Relaxed structures from a DFT study of these cases:
- a 2-atom Ir cluster on TiN(111), with a full layer of NH in the places of the next N
- a single Ir adatom on TiN(111), with a full layer of NH in the places of the next N
- a 3-atom Ir cluster on TiN(111), with a full layer of NH in the places of the next N
- a 4-atom Ir cluster on TiN(111), with a full layer of NH in the places of the next N
- a 5-atom Ir cluster on TiN(111), with a full layer of NH in the places of the next N
- a 6-atom Ir cluster on TiN(111), with a full layer of NH in the places of the next N

They can include metastable forms and reference structures, such as a clean host or a free molecule. Learned potentials proposed many of the starting structures, and made any amorphous part.

A slab (H12IrN48O12Ti48), relaxed in r2SCAN+rVV10 with the first 48 atoms held:
121
Lattice="10.3475 0 0 -5.1737 8.9612 0 0 0 28.9" pbc="T T F"
O 1.725 0 2
O 6.898 0 2
O -0.862 1.494 2
O 4.311 1.494 2
O 1.725 2.987 2
O 6.898 2.987 2
O -0.862 4.481 2
O 4.311 4.481 2
O -3.449 5.974 2
O 1.725 5.974 2
O -0.862 7.468 2
O 4.311 7.468 2
Ti 3.449 0 2.95
Ti 8.623 0 2.95
Ti 0.862 1.494 2.95
Ti 6.036 1.494 2.95
Ti -1.725 2.987 2.95
Ti 3.449 2.987 2.95
Ti 0.862 4.481 2.95
Ti 6.036 4.481 2.95
Ti -1.725 5.974 2.95
Ti 3.449 5.974 2.95
Ti -4.312 7.468 2.95
Ti 0.862 7.468 2.95
N 0 0 4.17
N 5.174 0 4.17
N 2.587 1.494 4.17
N 7.761 1.494 4.17
N 0 2.987 4.17
N 5.174 2.987 4.17
N -2.587 4.481 4.17
N 2.587 4.481 4.17
N 0 5.974 4.17
N 5.174 5.974 4.17
N -2.587 7.468 4.17
N 2.587 7.468 4.17
Ti 1.725 0 5.389
Ti 6.898 0 5.389
Ti -0.862 1.494 5.389
Ti 4.311 1.494 5.389
Ti 1.725 2.987 5.389
Ti 6.898 2.987 5.389
Ti -0.862 4.481 5.389
Ti 4.311 4.481 5.389
Ti -3.449 5.974 5.389
Ti 1.725 5.974 5.389
Ti -0.862 7.468 5.389
Ti 4.311 7.468 5.389
N 8.624 0.005 6.607
N 0.857 1.495 6.607
N 6.031 1.492 6.607
N -1.729 2.995 6.607
N 3.45 2.982 6.607
N 0.866 4.485 6.607
N 6.036 4.481 6.609
N -1.725 5.974 6.609
N 3.458 5.974 6.607
N -4.312 7.468 6.609
N 0.866 7.463 6.607
N -1.729 8.953 6.607
Ti 2.582 1.485 7.82
Ti 7.757 1.501 7.82
Ti -0.005 2.994 7.82
Ti 5.176 2.99 7.819
Ti -2.595 4.493 7.84
Ti 2.595 4.481 7.82
Ti -0.004 5.974 7.819
Ti 5.189 5.974 7.84
Ti -2.595 7.454 7.84
Ti 2.595 7.467 7.82
Ti -5.172 8.957 7.819
Ti -0.005 8.953 7.82
N 6.898 0 9.038
N -0.866 1.5 9.039
N 4.307 1.487 9.039
N 1.724 2.987 9.038
N -3.449 5.974 9.046
N 1.732 5.974 9.039
N 6.884 2.993 9.052
N -0.861 4.496 9.052
N 4.324 4.471 9.052
N -0.861 7.452 9.052
N 4.324 7.476 9.052
N -3.463 8.955 9.052
Ti -1.728 2.992 10.245
Ti 3.455 5.973 10.245
Ti -1.727 8.957 10.246
Ti 8.609 0.017 10.271
Ti 0.854 1.514 10.271
Ti 6.028 1.473 10.271
Ti 3.435 2.97 10.272
Ti 5.995 4.41 10.294
Ti 0.883 4.477 10.271
Ti -1.643 5.974 10.293
Ti -4.352 7.538 10.293
Ti 0.884 7.471 10.271
N 5.189 0.002 11.337
N 2.581 1.507 11.337
N 7.754 1.48 11.337
N 0.014 2.985 11.337
N 2.578 4.468 11.337
N 2.578 7.479 11.337
N -0.024 0.04 11.358
N 5.15 2.946 11.358
N 0.047 5.974 11.358
N 7.846 4.328 11.57
N 4.999 5.973 11.569
N -2.499 7.62 11.571
Ir -3.448 5.975 12.059
H -0.013 0.025 12.372
H 2.552 1.51 12.352
H 7.728 1.478 12.352
H 0.029 3.009 12.352
H 5.159 2.961 12.372
H 8.141 3.816 12.403
H 2.59 4.445 12.352
H 0.029 5.976 12.372
H 4.408 5.972 12.402
H 2.591 7.504 12.352
H -2.203 8.132 12.404
H 0.031 8.939 12.352

A slab (H12IrN48O12Ti48), relaxed in r2SCAN+rVV10 with the first 48 atoms held:
121
Lattice="10.3475 0 0 -5.1737 8.9612 0 0 0 28.9" pbc="T T F"
O 1.725 0 2
O 6.898 0 2
O -0.862 1.494 2
O 4.311 1.494 2
O 1.725 2.987 2
O 6.898 2.987 2
O -0.862 4.481 2
O 4.311 4.481 2
O -3.449 5.974 2
O 1.725 5.974 2
O -0.862 7.468 2
O 4.311 7.468 2
Ti 3.449 0 2.95
Ti 8.623 0 2.95
Ti 0.862 1.494 2.95
Ti 6.036 1.494 2.95
Ti -1.725 2.987 2.95
Ti 3.449 2.987 2.95
Ti 0.862 4.481 2.95
Ti 6.036 4.481 2.95
Ti -1.725 5.974 2.95
Ti 3.449 5.974 2.95
Ti -4.312 7.468 2.95
Ti 0.862 7.468 2.95
N 0 0 4.17
N 5.174 0 4.17
N 2.587 1.494 4.17
N 7.761 1.494 4.17
N 0 2.987 4.17
N 5.174 2.987 4.17
N -2.587 4.481 4.17
N 2.587 4.481 4.17
N 0 5.974 4.17
N 5.174 5.974 4.17
N -2.587 7.468 4.17
N 2.587 7.468 4.17
Ti 1.725 0 5.389
Ti 6.898 0 5.389
Ti -0.862 1.494 5.389
Ti 4.311 1.494 5.389
Ti 1.725 2.987 5.389
Ti 6.898 2.987 5.389
Ti -0.862 4.481 5.389
Ti 4.311 4.481 5.389
Ti -3.449 5.974 5.389
Ti 1.725 5.974 5.389
Ti -0.862 7.468 5.389
Ti 4.311 7.468 5.389
N 3.455 0.008 6.601
N 8.62 0.003 6.605
N 0.858 1.497 6.606
N 6.041 1.501 6.611
N 3.455 2.988 6.611
N 8.611 2.988 6.611
N 0.857 4.473 6.604
N 6.037 4.481 6.615
N -1.728 5.97 6.605
N 3.453 5.969 6.607
N 0.866 7.469 6.597
N 6.035 7.466 6.602
Ti 2.571 1.497 7.807
Ti 7.767 1.498 7.838
Ti -0.03 2.985 7.813
Ti 5.18 2.994 7.835
Ti 2.566 4.474 7.804
Ti 7.757 4.473 7.842
Ti 0.011 5.976 7.805
Ti 5.177 5.984 7.833
Ti -2.581 7.486 7.789
Ti 2.587 7.46 7.808
Ti -5.17 8.958 7.818
Ti 0.005 8.953 7.81
N 6.883 0.016 9.038
N 4.313 1.49 9.029
N 1.731 2.985 9.035
N -0.862 4.457 9.047
N 1.728 5.969 9.035
N 6.882 5.952 9.045
N -0.857 7.478 9.018
N 4.309 7.472 9.038
N -3.452 8.959 9.035
N -0.869 1.515 9.058
N 6.896 2.989 9.103
N 4.327 4.477 9.052
Ti -1.713 6.008 10.201
Ti 3.462 8.929 10.211
Ti 0.857 1.491 10.272
Ti 5.997 1.467 10.315
Ti 3.509 2.988 10.336
Ti 0.865 4.488 10.272
Ti 3.445 5.971 10.252
Ti 0.864 7.465 10.266
Ti 6.036 7.466 10.268
Ti -1.74 8.959 10.255
Ti 8.609 2.986 10.401
Ti 6.04 4.442 10.446
N 2.557 1.47 11.328
N 2.563 4.497 11.33
N 0.012 5.985 11.316
N -2.588 7.475 11.319
N 2.591 7.467 11.328
N -0.028 8.911 11.334
N 5.168 8.953 11.331
N 4.995 2.946 11.411
N 0.013 2.991 11.375
N -2.47 4.626 11.359
N 5.168 5.988 11.357
N 7.804 1.435 11.496
H 5.155 0.048 12.345
H 8.057 0.792 12.25
H 2.666 1.483 12.337
H 2.656 4.474 12.341
H -0.032 5.981 12.329
H 2.574 7.405 12.342
H -2.566 7.462 12.333
H -5.144 8.952 12.345
H 0.117 2.989 12.384
H -2.414 4.81 12.356
H 5.143 5.965 12.372
Ir 6.541 2.749 12.469
H 5.73 3.64 13.547

A slab (H12IrN48O12Ti48), relaxed in RPBE with the first 48 atoms held:
121
Lattice="10.3475 0 0 -5.1737 8.9612 0 0 0 28.9" pbc="T T F"
O 1.725 0 2
O 6.898 0 2
O -0.862 1.494 2
O 4.311 1.494 2
O 1.725 2.987 2
O 6.898 2.987 2
O -0.862 4.481 2
O 4.311 4.481 2
O -3.449 5.974 2
O 1.725 5.974 2
O -0.862 7.468 2
O 4.311 7.468 2
Ti 3.449 0 2.95
Ti 8.623 0 2.95
Ti 0.862 1.494 2.95
Ti 6.036 1.494 2.95
Ti -1.725 2.987 2.95
Ti 3.449 2.987 2.95
Ti 0.862 4.481 2.95
Ti 6.036 4.481 2.95
Ti -1.725 5.974 2.95
Ti 3.449 5.974 2.95
Ti -4.312 7.468 2.95
Ti 0.862 7.468 2.95
N 0 0 4.17
N 5.174 0 4.17
N 2.587 1.494 4.17
N 7.761 1.494 4.17
N 0 2.987 4.17
N 5.174 2.987 4.17
N -2.587 4.481 4.17
N 2.587 4.481 4.17
N 0 5.974 4.17
N 5.174 5.974 4.17
N -2.587 7.468 4.17
N 2.587 7.468 4.17
Ti 1.725 0 5.389
Ti 6.898 0 5.389
Ti -0.862 1.494 5.389
Ti 4.311 1.494 5.389
Ti 1.725 2.987 5.389
Ti 6.898 2.987 5.389
Ti -0.862 4.481 5.389
Ti 4.311 4.481 5.389
Ti -3.449 5.974 5.389
Ti 1.725 5.974 5.389
Ti -0.862 7.468 5.389
Ti 4.311 7.468 5.389
N 8.622 0.008 6.642
N 0.856 1.498 6.642
N 6.029 1.489 6.642
N -1.729 2.995 6.642
N 3.449 2.979 6.642
N 0.87 4.484 6.642
N 6.034 4.477 6.644
N -1.72 5.974 6.644
N 3.458 5.974 6.642
N -4.314 7.471 6.644
N 0.87 7.464 6.642
N -1.729 8.953 6.642
Ti -0.002 0.004 7.88
Ti 2.579 1.478 7.886
Ti 7.753 1.51 7.886
Ti -0.01 3.002 7.886
Ti 5.172 2.984 7.88
Ti -2.596 4.497 7.895
Ti 2.605 4.482 7.886
Ti 0.004 5.974 7.88
Ti 5.192 5.974 7.895
Ti -2.596 7.451 7.895
Ti 2.605 7.467 7.886
Ti -0.01 8.947 7.886
N 6.898 0 9.115
N -0.868 1.503 9.118
N 4.306 1.484 9.118
N 1.725 2.987 9.115
N 6.884 2.995 9.129
N -0.863 4.497 9.129
N 4.326 4.473 9.129
N -3.449 5.974 9.126
N 1.735 5.974 9.118
N -0.863 7.452 9.129
N 4.326 7.476 9.129
N -3.463 8.953 9.129
Ti 3.45 0.001 10.345
Ti -1.724 2.986 10.345
Ti 3.448 5.974 10.345
Ti 8.609 0.025 10.371
Ti 0.848 1.518 10.371
Ti 6.022 1.469 10.371
Ti 3.435 2.962 10.371
Ti 5.993 4.405 10.353
Ti 0.891 4.481 10.371
Ti -1.638 5.974 10.352
Ti -4.355 7.543 10.352
Ti 0.891 7.468 10.371
N -0.02 0.035 11.475
N 5.187 0.001 11.466
N 2.581 1.506 11.466
N 7.755 1.482 11.466
N 0.013 2.986 11.466
N 5.153 2.951 11.475
N 2.579 4.47 11.466
N 0.041 5.974 11.475
N 2.579 7.479 11.466
N -2.501 4.331 11.756
N 5.001 5.974 11.757
N -2.5 7.618 11.758
Ir -3.449 5.975 12.203
H -0.003 0.005 12.494
H 2.548 1.504 12.486
H 7.722 1.483 12.486
H 0.028 3.015 12.486
H 5.169 2.979 12.494
H 2.597 4.442 12.486
H 0.007 5.975 12.494
H 2.596 7.507 12.486
H 0.029 8.934 12.486
H -2.212 3.831 12.605
H 4.423 5.975 12.605
H -2.21 8.118 12.607

A slab (H12IrN48O12Ti48), relaxed in PBEsol with the first 48 atoms held:
121
Lattice="10.3475 0 0 -5.1737 8.9612 0 0 0 28.9" pbc="T T F"
O 1.725 0 2
O 6.898 0 2
O -0.862 1.494 2
O 4.311 1.494 2
O 1.725 2.987 2
O 6.898 2.987 2
O -0.862 4.481 2
O 4.311 4.481 2
O -3.449 5.974 2
O 1.725 5.974 2
O -0.862 7.468 2
O 4.311 7.468 2
Ti 3.449 0 2.95
Ti 8.623 0 2.95
Ti 0.862 1.494 2.95
Ti 6.036 1.494 2.95
Ti -1.725 2.987 2.95
Ti 3.449 2.987 2.95
Ti 0.862 4.481 2.95
Ti 6.036 4.481 2.95
Ti -1.725 5.974 2.95
Ti 3.449 5.974 2.95
Ti -4.312 7.468 2.95
Ti 0.862 7.468 2.95
N 0 0 4.17
N 5.174 0 4.17
N 2.587 1.494 4.17
N 7.761 1.494 4.17
N 0 2.987 4.17
N 5.174 2.987 4.17
N -2.587 4.481 4.17
N 2.587 4.481 4.17
N 0 5.974 4.17
N 5.174 5.974 4.17
N -2.587 7.468 4.17
N 2.587 7.468 4.17
Ti 1.725 0 5.389
Ti 6.898 0 5.389
Ti -0.862 1.494 5.389
Ti 4.311 1.494 5.389
Ti 1.725 2.987 5.389
Ti 6.898 2.987 5.389
Ti -0.862 4.481 5.389
Ti 4.311 4.481 5.389
Ti -3.449 5.974 5.389
Ti 1.725 5.974 5.389
Ti -0.862 7.468 5.389
Ti 4.311 7.468 5.389
N 8.623 0.007 6.595
N 0.856 1.496 6.595
N 6.03 1.491 6.595
N -1.729 2.995 6.595
N 3.45 2.981 6.595
N 0.868 4.485 6.595
N 6.036 4.48 6.597
N -1.724 5.974 6.597
N 3.458 5.974 6.595
N -4.312 7.469 6.597
N 0.868 7.464 6.595
N -1.729 8.954 6.595
Ti -0.001 0.002 7.799
Ti 2.581 1.483 7.804
Ti 7.754 1.504 7.804
Ti -0.006 2.998 7.804
Ti 5.173 2.985 7.799
Ti -2.595 4.495 7.82
Ti 2.599 4.481 7.804
Ti 0.002 5.974 7.799
Ti 5.19 5.974 7.82
Ti -2.595 7.454 7.82
Ti 2.599 7.468 7.804
Ti -0.006 8.951 7.804
N 6.898 0 9.007
N -0.867 1.502 9.01
N 4.307 1.485 9.01
N 1.725 2.987 9.008
N 6.884 2.993 9.021
N -0.86 4.496 9.021
N 4.324 4.471 9.021
N -3.449 5.974 9.018
N 1.734 5.974 9.01
N -0.86 7.452 9.021
N 4.324 7.477 9.021
N -3.464 8.955 9.021
Ti 3.45 0.002 10.204
Ti 8.609 0.018 10.228
Ti 0.853 1.515 10.228
Ti 6.027 1.473 10.228
Ti -1.724 2.986 10.204
Ti 3.435 2.969 10.228
Ti 5.992 4.405 10.236
Ti 0.885 4.478 10.228
Ti -1.637 5.974 10.235
Ti 3.447 5.974 10.204
Ti -4.355 7.544 10.235
Ti 0.885 7.471 10.228
N -0.022 0.039 11.316
N 5.186 0.001 11.3
N 2.582 1.505 11.3
N 7.755 1.483 11.3
N 5.152 2.949 11.316
N 0.012 2.986 11.3
N 2.58 4.471 11.3
N 0.044 5.974 11.316
N 2.58 7.478 11.3
N -2.507 4.341 11.531
N 5.012 5.974 11.531
N -2.506 7.609 11.532
Ir -3.449 5.975 12.01
H -0.009 0.016 12.338
H 2.55 1.51 12.323
H 7.724 1.477 12.323
H 0.032 3.01 12.323
H 5.164 2.971 12.338
H 2.591 4.441 12.323
H 0.019 5.975 12.338
H 2.591 7.508 12.323
H 0.032 8.938 12.323
H 8.145 3.812 12.364
H 4.402 5.974 12.364
H -2.201 8.136 12.365

A slab (H12Ir2N48O12Ti48, net moment 3.1 μB), relaxed in r2SCAN+rVV10 with the first 48 atoms held:
122
Lattice="10.3475 0 0 -5.1737 8.9612 0 0 0 28.9" pbc="T T F"
O 1.725 0 2
O 6.898 0 2
O -0.862 1.494 2
O 4.311 1.494 2
O 1.725 2.987 2
O 6.898 2.987 2
O -0.862 4.481 2
O 4.311 4.481 2
O -3.449 5.974 2
O 1.725 5.974 2
O -0.862 7.468 2
O 4.311 7.468 2
Ti 3.449 0 2.95
Ti 8.623 0 2.95
Ti 0.862 1.494 2.95
Ti 6.036 1.494 2.95
Ti -1.725 2.987 2.95
Ti 3.449 2.987 2.95
Ti 0.862 4.481 2.95
Ti 6.036 4.481 2.95
Ti -1.725 5.974 2.95
Ti 3.449 5.974 2.95
Ti -4.312 7.468 2.95
Ti 0.862 7.468 2.95
N 0 0 4.17
N 5.174 0 4.17
N 2.587 1.494 4.17
N 7.761 1.494 4.17
N 0 2.987 4.17
N 5.174 2.987 4.17
N -2.587 4.481 4.17
N 2.587 4.481 4.17
N 0 5.974 4.17
N 5.174 5.974 4.17
N -2.587 7.468 4.17
N 2.587 7.468 4.17
Ti 1.725 0 5.389
Ti 6.898 0 5.389
Ti -0.862 1.494 5.389
Ti 4.311 1.494 5.389
Ti 1.725 2.987 5.389
Ti 6.898 2.987 5.389
Ti -0.862 4.481 5.389
Ti 4.311 4.481 5.389
Ti -3.449 5.974 5.389
Ti 1.725 5.974 5.389
Ti -0.862 7.468 5.389
Ti 4.311 7.468 5.389
N 3.446 0 6.606
N 8.623 0 6.601
N 0.864 1.496 6.605
N 6.035 1.492 6.603
N -1.723 2.988 6.603
N 3.45 2.987 6.607
N 0.864 4.483 6.606
N 6.037 4.479 6.606
N -1.725 5.973 6.607
N 3.451 5.973 6.605
N 0.86 7.468 6.605
N 6.036 7.465 6.605
Ti 0.003 0 7.804
Ti 5.166 0.001 7.816
Ti 2.587 1.496 7.823
Ti 7.759 1.498 7.808
Ti 0.003 2.994 7.816
Ti 5.177 2.981 7.822
Ti -2.583 4.475 7.822
Ti 2.591 4.481 7.82
Ti -0.003 5.975 7.822
Ti 5.178 5.968 7.819
Ti -2.59 7.465 7.82
Ti 2.585 7.465 7.804
N 6.898 0.001 9.029
N -0.863 1.494 9.028
N 4.314 1.494 9.05
N 1.723 2.985 9.048
N 6.897 2.989 9.048
N -0.864 4.479 9.049
N 4.308 4.486 9.049
N -3.452 5.98 9.049
N 1.725 5.971 9.044
N -0.859 7.469 9.048
N 4.315 7.463 9.032
N -3.446 8.959 9.044
Ti 3.467 0.001 10.289
Ti 0.859 1.479 10.283
Ti 6.047 1.501 10.283
Ti 3.448 2.988 10.285
Ti 8.612 2.983 10.283
Ti 0.853 4.467 10.289
Ti 6.029 4.494 10.287
Ti -1.724 5.976 10.285
Ti 3.434 5.992 10.301
Ti -4.318 7.49 10.303
Ti 0.878 7.464 10.283
Ti 3.451 8.959 10.258
N 10.341 0.004 11.317
N 2.589 1.493 11.344
N 7.766 1.486 11.336
N -0.005 2.976 11.345
N 5.174 2.991 11.345
N -2.589 4.483 11.344
N 2.585 4.479 11.347
N 0 5.972 11.344
N 5.17 5.98 11.349
N -2.584 7.469 11.347
N 2.587 7.475 11.316
N 0.013 8.96 11.346
H 7.853 1.344 12.349
H 5.295 0.005 12.358
H 10.166 0.072 12.379
H 2.567 1.478 12.359
H -0.067 2.887 12.358
H 5.199 2.973 12.359
H 2.589 4.515 12.362
H 7.76 4.452 12.359
H 0.022 5.984 12.359
H 5.131 6.047 12.363
H -2.616 7.483 12.362
H 2.616 7.657 12.38
Ir 9.632 0.465 14.372
Ir 2.558 8.293 14.373

A slab (H12Ir2N48O12Ti48, net moment 3.1 μB), relaxed in r2SCAN+rVV10 with the first 48 atoms held:
122
Lattice="10.3475 0 0 -5.1737 8.9612 0 0 0 28.9" pbc="T T F"
O 1.725 0 2
O 6.898 0 2
O -0.862 1.494 2
O 4.311 1.494 2
O 1.725 2.987 2
O 6.898 2.987 2
O -0.862 4.481 2
O 4.311 4.481 2
O -3.449 5.974 2
O 1.725 5.974 2
O -0.862 7.468 2
O 4.311 7.468 2
Ti 3.449 0 2.95
Ti 8.623 0 2.95
Ti 0.862 1.494 2.95
Ti 6.036 1.494 2.95
Ti -1.725 2.987 2.95
Ti 3.449 2.987 2.95
Ti 0.862 4.481 2.95
Ti 6.036 4.481 2.95
Ti -1.725 5.974 2.95
Ti 3.449 5.974 2.95
Ti -4.312 7.468 2.95
Ti 0.862 7.468 2.95
N 0 0 4.17
N 5.174 0 4.17
N 2.587 1.494 4.17
N 7.761 1.494 4.17
N 0 2.987 4.17
N 5.174 2.987 4.17
N -2.587 4.481 4.17
N 2.587 4.481 4.17
N 0 5.974 4.17
N 5.174 5.974 4.17
N -2.587 7.468 4.17
N 2.587 7.468 4.17
Ti 1.725 0 5.389
Ti 6.898 0 5.389
Ti -0.862 1.494 5.389
Ti 4.311 1.494 5.389
Ti 1.725 2.987 5.389
Ti 6.898 2.987 5.389
Ti -0.862 4.481 5.389
Ti 4.311 4.481 5.389
Ti -3.449 5.974 5.389
Ti 1.725 5.974 5.389
Ti -0.862 7.468 5.389
Ti 4.311 7.468 5.389
N 3.451 0.002 6.605
N 0.864 1.494 6.603
N 6.037 1.494 6.607
N -1.724 2.985 6.607
N 3.451 2.99 6.606
N 0.861 4.48 6.607
N 6.038 4.48 6.605
N -1.725 5.972 6.605
N 3.446 5.974 6.605
N -4.312 7.468 6.601
N 0.859 7.468 6.606
N 3.448 8.96 6.603
Ti -0.002 0.004 7.809
Ti 5.174 0.003 7.823
Ti 2.59 1.5 7.815
Ti 7.764 1.487 7.822
Ti 0.004 2.982 7.822
Ti 5.177 2.987 7.819
Ti -2.583 4.474 7.818
Ti 2.584 4.481 7.822
Ti -0.004 5.971 7.82
Ti 5.172 5.972 7.804
Ti -2.584 7.468 7.805
Ti 2.58 7.468 7.817
N 1.724 0 9.028
N -0.864 1.496 9.049
N 4.31 1.491 9.048
N 1.723 2.986 9.049
N 6.895 2.992 9.048
N -0.865 4.487 9.05
N 4.311 4.477 9.042
N -3.445 5.969 9.031
N 1.728 5.975 9.047
N -0.859 7.466 9.045
N 4.311 7.469 9.03
N 6.902 0 9.051
Ti 8.633 0.007 10.289
Ti 0.852 1.489 10.281
Ti 6.034 1.495 10.286
Ti -1.731 3 10.287
Ti 3.441 2.974 10.287
Ti 0.864 4.483 10.285
Ti 6.022 4.497 10.297
Ti -1.731 5.996 10.304
Ti 3.467 5.971 10.284
Ti 0.879 7.469 10.289
Ti 6.036 7.463 10.258
Ti -1.729 8.946 10.284
N 5.176 -0.001 11.344
N 2.581 1.482 11.345
N 7.76 1.498 11.346
N -0.002 2.989 11.344
N 5.171 2.986 11.346
N -2.591 4.487 11.349
N 2.588 4.478 11.345
N 0.003 5.976 11.347
N 5.174 5.98 11.313
N -2.594 7.471 11.32
N 2.598 7.466 11.346
N -5.168 8.954 11.336
H -5.054 8.822 12.349
H 2.52 1.408 12.359
H 7.783 1.483 12.361
H -0.001 2.96 12.359
H 5.179 3.026 12.361
H 2.608 4.494 12.36
H 7.71 4.554 12.362
H -0.028 5.99 12.362
H 5.211 6.138 12.385
H -2.778 7.544 12.378
H 2.702 7.46 12.359
H -0.02 8.944 12.359
Ir 5.193 6.659 14.386
Ir -3.378 7.975 14.36

A slab (H12Ir2N48O12Ti48), relaxed in r2SCAN+rVV10 with the first 48 atoms held:
122
Lattice="10.3475 0 0 -5.1737 8.9612 0 0 0 28.9" pbc="T T F"
O 1.725 0 2
O 6.898 0 2
O -0.862 1.494 2
O 4.311 1.494 2
O 1.725 2.987 2
O 6.898 2.987 2
O -0.862 4.481 2
O 4.311 4.481 2
O -3.449 5.974 2
O 1.725 5.974 2
O -0.862 7.468 2
O 4.311 7.468 2
Ti 3.449 0 2.95
Ti 8.623 0 2.95
Ti 0.862 1.494 2.95
Ti 6.036 1.494 2.95
Ti -1.725 2.987 2.95
Ti 3.449 2.987 2.95
Ti 0.862 4.481 2.95
Ti 6.036 4.481 2.95
Ti -1.725 5.974 2.95
Ti 3.449 5.974 2.95
Ti -4.312 7.468 2.95
Ti 0.862 7.468 2.95
N 0 0 4.17
N 5.174 0 4.17
N 2.587 1.494 4.17
N 7.761 1.494 4.17
N 0 2.987 4.17
N 5.174 2.987 4.17
N -2.587 4.481 4.17
N 2.587 4.481 4.17
N 0 5.974 4.17
N 5.174 5.974 4.17
N -2.587 7.468 4.17
N 2.587 7.468 4.17
Ti 1.725 0 5.389
Ti 6.898 0 5.389
Ti -0.862 1.494 5.389
Ti 4.311 1.494 5.389
Ti 1.725 2.987 5.389
Ti 6.898 2.987 5.389
Ti -0.862 4.481 5.389
Ti 4.311 4.481 5.389
Ti -3.449 5.974 5.389
Ti 1.725 5.974 5.389
Ti -0.862 7.468 5.389
Ti 4.311 7.468 5.389
N 0.862 1.49 6.603
N 6.036 1.497 6.603
N -1.726 2.989 6.608
N 3.452 2.989 6.603
N 0.859 4.483 6.603
N 6.037 4.482 6.616
N -1.726 5.974 6.616
N 3.451 5.974 6.609
N -4.311 7.467 6.616
N 0.859 7.466 6.603
N -1.725 8.96 6.608
N 3.452 8.96 6.603
Ti -0.008 0.014 7.83
Ti 2.58 1.502 7.809
Ti 7.754 1.485 7.809
Ti 0.011 2.989 7.809
Ti 5.166 2.974 7.829
Ti -2.589 4.484 7.841
Ti 2.583 4.47 7.809
Ti 0.016 5.974 7.829
Ti 5.177 5.974 7.841
Ti -2.589 7.465 7.841
Ti 2.583 7.478 7.809
Ti 0.011 8.96 7.809
N 6.898 0 9.043
N -0.868 1.504 9.044
N 4.306 1.484 9.043
N 1.724 2.987 9.043
N 6.885 2.995 9.047
N -0.862 4.496 9.047
N 4.325 4.473 9.047
N 1.736 5.974 9.043
N -0.862 7.453 9.047
N 4.325 7.476 9.047
N -3.462 8.954 9.047
N -3.449 5.974 9.085
Ti 3.475 0.045 10.208
Ti -1.699 2.943 10.209
Ti 3.398 5.974 10.209
Ti 0.882 1.485 10.275
Ti 6.056 1.503 10.275
Ti 3.447 3.009 10.275
Ti 0.845 4.469 10.275
Ti 6.033 4.476 10.347
Ti -1.719 5.974 10.347
Ti -4.314 7.472 10.348
Ti 0.845 7.48 10.275
Ti 3.448 8.94 10.275
N 5.169 0.005 11.342
N 2.594 1.492 11.342
N 7.767 1.496 11.342
N -0.005 2.982 11.342
N 2.585 4.488 11.342
N 2.585 7.461 11.342
N -0.005 0.008 11.363
N 5.169 2.979 11.363
N -2.562 4.437 11.447
N 0.009 5.974 11.363
N 5.123 5.973 11.447
N -2.56 7.513 11.446
H -2.233 3.867 12.226
H 4.463 5.972 12.226
H -2.23 8.083 12.226
H -0.002 0.005 12.38
H 5.194 0.045 12.356
H 2.616 1.533 12.356
H 7.79 1.453 12.356
H 0.021 2.943 12.356
H 5.17 2.981 12.379
H 2.537 4.486 12.356
H 0.006 5.975 12.379
H 2.538 7.463 12.356
Ir -3.449 5.978 12.525
Ir -3.449 5.992 14.732
